Relaxed structures from a DFT study of Rh(CH3)(CO)2 adsorbed on Rh(211)

They can include metastable forms and reference structures, such as a clean host or a free molecule. Learned potentials proposed many of the starting structures, and made any amorphous part.

A slab (C3H3O2Rh73), relaxed in rev-vdW-DF2 with the first 36 atoms held:
81
Lattice="10.4379 0 0 -2.0876 10.227 0 0 0 25" pbc="T T F"
Rh 9.394 0.852 6
Rh 7.307 2.557 6
Rh 5.219 4.261 6
Rh 3.131 5.966 6
Rh 1.044 7.67 6
Rh -1.044 9.375 6
Rh 3.479 0 6.778
Rh 1.392 1.704 6.778
Rh -0.696 3.409 6.778
Rh 7.654 5.114 6.778
Rh 5.567 6.818 6.778
Rh 3.479 8.523 6.778
Rh 5.915 0.852 7.556
Rh 3.827 2.557 7.556
Rh 1.74 4.261 7.556
Rh -0.348 5.966 7.556
Rh 8.002 7.67 7.556
Rh 5.915 9.375 7.556
Rh 0 0 8.334
Rh 8.35 1.704 8.334
Rh 6.263 3.409 8.334
Rh 4.175 5.114 8.334
Rh 2.088 6.818 8.334
Rh 0 8.523 8.334
Rh 2.436 0.852 9.112
Rh 0.348 2.557 9.112
Rh 8.698 4.261 9.112
Rh 6.611 5.966 9.112
Rh 4.523 7.67 9.112
Rh 2.436 9.375 9.112
Rh 6.959 0 9.89
Rh 4.871 1.704 9.89
Rh 2.783 3.409 9.89
Rh 0.696 5.114 9.89
Rh -1.392 6.818 9.89
Rh 6.959 8.523 9.89
Rh 9.393 0.834 10.639
Rh 3.119 5.955 10.648
Rh 7.293 2.545 10.654
Rh 5.208 4.246 10.655
Rh 1.037 7.66 10.653
Rh -1.048 9.357 10.65
Rh 1.378 1.684 11.401
Rh 9.716 3.39 11.416
Rh 7.641 5.086 11.414
Rh 5.55 6.797 11.4
Rh 3.46 8.502 11.403
Rh 1.378 10.201 11.404
Rh 5.913 0.85 12.192
Rh 3.833 2.557 12.178
Rh 1.735 4.263 12.177
Rh -0.367 5.944 12.194
Rh 8.004 7.668 12.178
Rh 5.911 9.38 12.182
Rh 0.007 -0.001 13.016
Rh 8.377 1.671 12.97
Rh 6.252 3.42 13.014
Rh 4.174 5.118 13.02
Rh 2.088 6.811 13.037
Rh 0.006 8.523 13.043
Rh 2.433 0.842 13.695
Rh 0.356 2.545 13.698
Rh 6.596 5.982 13.696
Rh 4.512 7.657 13.697
Rh 2.429 9.355 13.712
Rh 8.682 4.259 13.898
Rh 2.738 3.386 14.415
Rh 0.702 5.086 14.419
Rh 9.027 6.834 14.419
Rh 6.937 8.483 14.41
Rh 4.787 1.702 14.499
Rh 4.866 10.151 14.492
Rh 7.266 2.464 15.274
C 8.372 4.027 15.879
C 5.436 2.824 16.023
H 8.755 0.032 16.448
C 7.724 0.415 16.371
H 7.787 1.466 16.838
O 4.992 3.423 16.934
O 8.704 4.537 16.887
H 4.945 10.101 17.037

A slab (C3H3O2Rh73), relaxed in rev-vdW-DF2 with the first 36 atoms held:
81
Lattice="10.4379 0 0 -2.0876 10.227 0 0 0 25" pbc="T T F"
Rh 9.394 0.852 6
Rh 7.307 2.557 6
Rh 5.219 4.261 6
Rh 3.131 5.966 6
Rh 1.044 7.67 6
Rh -1.044 9.375 6
Rh 3.479 0 6.778
Rh 1.392 1.704 6.778
Rh -0.696 3.409 6.778
Rh 7.654 5.114 6.778
Rh 5.567 6.818 6.778
Rh 3.479 8.523 6.778
Rh 5.915 0.852 7.556
Rh 3.827 2.557 7.556
Rh 1.74 4.261 7.556
Rh -0.348 5.966 7.556
Rh 8.002 7.67 7.556
Rh 5.915 9.375 7.556
Rh 0 0 8.334
Rh 8.35 1.704 8.334
Rh 6.263 3.409 8.334
Rh 4.175 5.114 8.334
Rh 2.088 6.818 8.334
Rh 0 8.523 8.334
Rh 2.436 0.852 9.112
Rh 0.348 2.557 9.112
Rh 8.698 4.261 9.112
Rh 6.611 5.966 9.112
Rh 4.523 7.67 9.112
Rh 2.436 9.375 9.112
Rh 6.959 0 9.89
Rh 4.871 1.704 9.89
Rh 2.783 3.409 9.89
Rh 0.696 5.114 9.89
Rh -1.392 6.818 9.89
Rh 6.959 8.523 9.89
Rh 3.13 5.944 10.638
Rh -1.065 9.368 10.638
Rh 9.378 0.842 10.652
Rh 7.3 2.549 10.652
Rh 5.212 4.244 10.652
Rh 1.033 7.657 10.651
Rh 1.371 1.683 11.402
Rh 9.723 3.392 11.405
Rh 7.642 5.091 11.405
Rh 5.55 6.794 11.402
Rh 3.459 8.502 11.406
Rh 1.376 10.203 11.406
Rh 5.91 0.846 12.177
Rh 3.829 2.554 12.182
Rh 1.741 4.261 12.18
Rh -0.349 5.964 12.193
Rh 8.002 7.672 12.18
Rh 5.911 9.376 12.182
Rh 10.433 0.001 13.022
Rh 8.349 1.7 13.042
Rh 6.259 3.407 13.042
Rh 4.177 5.109 13.022
Rh 2.105 6.807 12.984
Rh -0.014 8.538 12.984
Rh 2.422 0.848 13.701
Rh 0.34 2.558 13.699
Rh 8.682 4.242 13.713
Rh 6.614 5.959 13.699
Rh 4.521 7.656 13.701
Rh 2.412 9.345 13.764
Rh 4.835 1.651 14.415
Rh 2.775 3.351 14.42
Rh 6.904 8.503 14.42
Rh 4.826 10.181 14.415
Rh 0.712 5.045 14.498
Rh 8.976 6.82 14.498
Rh 1.02 7.641 15.299
C 1.597 5.891 16.097
C -0.812 7.856 16.098
O 2.179 5.454 17.023
O -1.355 8.338 17.024
H 2.834 8.429 17.031
H 1.426 9.577 17.032
C 1.742 8.526 17.064
H 1.33 8.02 17.944

A slab (C3H3O2Rh73), relaxed in rev-vdW-DF2 with the first 36 atoms held:
81
Lattice="10.4379 0 0 -2.0876 10.227 0 0 0 25" pbc="T T F"
Rh 9.394 0.852 6
Rh 7.307 2.557 6
Rh 5.219 4.261 6
Rh 3.131 5.966 6
Rh 1.044 7.67 6
Rh -1.044 9.375 6
Rh 3.479 0 6.778
Rh 1.392 1.704 6.778
Rh -0.696 3.409 6.778
Rh 7.654 5.114 6.778
Rh 5.567 6.818 6.778
Rh 3.479 8.523 6.778
Rh 5.915 0.852 7.556
Rh 3.827 2.557 7.556
Rh 1.74 4.261 7.556
Rh -0.348 5.966 7.556
Rh 8.002 7.67 7.556
Rh 5.915 9.375 7.556
Rh 0 0 8.334
Rh 8.35 1.704 8.334
Rh 6.263 3.409 8.334
Rh 4.175 5.114 8.334
Rh 2.088 6.818 8.334
Rh 0 8.523 8.334
Rh 2.436 0.852 9.112
Rh 0.348 2.557 9.112
Rh 8.698 4.261 9.112
Rh 6.611 5.966 9.112
Rh 4.523 7.67 9.112
Rh 2.436 9.375 9.112
Rh 6.959 0 9.89
Rh 4.871 1.704 9.89
Rh 2.783 3.409 9.89
Rh 0.696 5.114 9.89
Rh -1.392 6.818 9.89
Rh 6.959 8.523 9.89
Rh 9.386 0.837 10.648
Rh 3.114 5.96 10.639
Rh 7.294 2.543 10.655
Rh 5.21 4.245 10.654
Rh 1.027 7.663 10.65
Rh -1.053 9.366 10.653
Rh 1.376 1.682 11.403
Rh 9.725 3.389 11.4
Rh 7.63 5.094 11.414
Rh 5.554 6.788 11.415
Rh 3.462 8.505 11.401
Rh 1.369 10.209 11.404
Rh 5.914 0.858 12.179
Rh 3.825 2.554 12.192
Rh 1.746 4.258 12.182
Rh -0.35 5.967 12.178
Rh 7.985 7.647 12.194
Rh 5.918 9.371 12.177
Rh 8.354 1.704 13.02
Rh 6.276 3.401 13.014
Rh 4.137 5.133 12.97
Rh 2.086 6.825 13.016
Rh -0.001 8.529 13.043
Rh 8.344 10.226 13.037
Rh 2.418 0.842 13.712
Rh 0.337 2.543 13.697
Rh 8.717 4.25 13.696
Rh 4.51 7.676 13.698
Rh 2.426 9.371 13.695
Rh 6.613 5.949 13.898
Rh 0.661 5.085 14.41
Rh -1.372 6.803 14.419
Rh 6.931 8.523 14.419
Rh 4.858 10.177 14.415
Rh 4.885 1.622 14.5
Rh 2.71 3.389 14.491
Rh 5.136 4.204 15.274
C 6.455 5.591 15.878
C 5.844 2.482 16.031
C 3.037 4.251 16.368
H 2.457 5.185 16.439
H 4.053 4.525 16.835
O 6.51 2.167 16.949
O 6.896 6.013 16.886
H 2.644 3.469 17.037

A slab (C3H3O2Rh73), relaxed in rev-vdW-DF2 with the first 36 atoms held:
81
Lattice="10.4379 0 0 -2.0876 10.227 0 0 0 25" pbc="T T F"
Rh 9.394 0.852 6
Rh 7.307 2.557 6
Rh 5.219 4.261 6
Rh 3.131 5.966 6
Rh 1.044 7.67 6
Rh -1.044 9.375 6
Rh 3.479 0 6.778
Rh 1.392 1.704 6.778
Rh -0.696 3.409 6.778
Rh 7.654 5.114 6.778
Rh 5.567 6.818 6.778
Rh 3.479 8.523 6.778
Rh 5.915 0.852 7.556
Rh 3.827 2.557 7.556
Rh 1.74 4.261 7.556
Rh -0.348 5.966 7.556
Rh 8.002 7.67 7.556
Rh 5.915 9.375 7.556
Rh 0 0 8.334
Rh 8.35 1.704 8.334
Rh 6.263 3.409 8.334
Rh 4.175 5.114 8.334
Rh 2.088 6.818 8.334
Rh 0 8.523 8.334
Rh 2.436 0.852 9.112
Rh 0.348 2.557 9.112
Rh 8.698 4.261 9.112
Rh 6.611 5.966 9.112
Rh 4.523 7.67 9.112
Rh 2.436 9.375 9.112
Rh 6.959 0 9.89
Rh 4.871 1.704 9.89
Rh 2.783 3.409 9.89
Rh 0.696 5.114 9.89
Rh -1.392 6.818 9.89
Rh 6.959 8.523 9.89
Rh 9.389 0.838 10.648
Rh 5.206 4.254 10.647
Rh 3.117 5.956 10.649
Rh -1.05 9.359 10.649
Rh 7.297 2.545 10.651
Rh 1.034 7.659 10.656
Rh 1.376 1.684 11.4
Rh 9.717 3.394 11.419
Rh 7.645 5.085 11.42
Rh 5.55 6.798 11.4
Rh 3.458 8.503 11.404
Rh 1.377 10.203 11.404
Rh 5.913 0.85 12.186
Rh 3.833 2.559 12.179
Rh 1.738 4.264 12.177
Rh -0.368 5.941 12.191
Rh 8.006 7.669 12.177
Rh 5.916 9.381 12.179
Rh 8.367 1.69 12.984
Rh 6.245 3.422 12.985
Rh 4.171 5.116 13.02
Rh 2.087 6.814 13.038
Rh -0.003 8.521 13.039
Rh -2.084 10.223 13.021
Rh 2.438 0.845 13.695
Rh 0.357 2.543 13.692
Rh 6.596 5.972 13.692
Rh 4.515 7.671 13.695
Rh 2.419 9.354 13.711
Rh 8.677 4.236 13.915
Rh 2.738 3.384 14.416
Rh 0.697 5.088 14.418
Rh 9.022 6.814 14.418
Rh 6.943 8.473 14.416
Rh 4.801 1.696 14.494
Rh 4.876 10.155 14.494
Rh 7.248 2.484 15.338
C 8.67 4.235 16.033
C 7.788 0.72 16.129
C 5.414 2.651 16.135
H -0.739 4.064 16.395
H 8.294 5.21 16.388
H 8.061 3.49 16.686
O 8.357 0.353 17.093
O 4.942 3.121 17.106

A slab (C3H3O2Rh73), relaxed in rev-vdW-DF2 with the first 36 atoms held:
81
Lattice="10.4379 0 0 -2.0876 10.227 0 0 0 25" pbc="T T F"
Rh 9.394 0.852 6
Rh 7.307 2.557 6
Rh 5.219 4.261 6
Rh 3.131 5.966 6
Rh 1.044 7.67 6
Rh -1.044 9.375 6
Rh 3.479 0 6.778
Rh 1.392 1.704 6.778
Rh -0.696 3.409 6.778
Rh 7.654 5.114 6.778
Rh 5.567 6.818 6.778
Rh 3.479 8.523 6.778
Rh 5.915 0.852 7.556
Rh 3.827 2.557 7.556
Rh 1.74 4.261 7.556
Rh -0.348 5.966 7.556
Rh 8.002 7.67 7.556
Rh 5.915 9.375 7.556
Rh 0 0 8.334
Rh 8.35 1.704 8.334
Rh 6.263 3.409 8.334
Rh 4.175 5.114 8.334
Rh 2.088 6.818 8.334
Rh 0 8.523 8.334
Rh 2.436 0.852 9.112
Rh 0.348 2.557 9.112
Rh 8.698 4.261 9.112
Rh 6.611 5.966 9.112
Rh 4.523 7.67 9.112
Rh 2.436 9.375 9.112
Rh 6.959 0 9.89
Rh 4.871 1.704 9.89
Rh 2.783 3.409 9.89
Rh 0.696 5.114 9.89
Rh -1.392 6.818 9.89
Rh 6.959 8.523 9.89
Rh 9.392 0.837 10.644
Rh 5.2 4.256 10.633
Rh 3.116 5.955 10.649
Rh 7.294 2.546 10.651
Rh 1.035 7.66 10.654
Rh -1.05 9.359 10.655
Rh 1.377 1.684 11.402
Rh 9.718 3.391 11.413
Rh 7.64 5.082 11.416
Rh 5.549 6.796 11.399
Rh 3.459 8.499 11.4
Rh 1.376 10.203 11.402
Rh 5.912 0.846 12.182
Rh 3.836 2.555 12.184
Rh 1.735 4.261 12.182
Rh -0.368 5.944 12.196
Rh 8.007 7.665 12.174
Rh 5.908 9.376 12.18
Rh 8.367 1.683 12.987
Rh 6.242 3.424 12.977
Rh 4.175 5.111 13.019
Rh 2.085 6.814 13.035
Rh 0.006 8.524 13.048
Rh -2.083 10.224 13.03
Rh 2.439 0.847 13.7
Rh 0.353 2.545 13.698
Rh 6.594 5.978 13.696
Rh 4.51 7.65 13.695
Rh 2.435 9.356 13.705
Rh 8.675 4.252 13.906
Rh 2.744 3.383 14.42
Rh 0.701 5.089 14.419
Rh 9.015 6.831 14.421
Rh 6.924 8.488 14.411
Rh 4.866 10.174 14.438
Rh 4.828 1.699 14.499
Rh 7.31 2.437 15.303
C 8.394 4.017 15.912
C 5.525 2.678 16.126
H 9.089 1.302 16.885
O 8.739 4.587 16.881
C 8.013 1.462 17.035
O 5.013 3.177 17.062
H 7.494 0.501 17.17
H 7.829 2.109 17.902
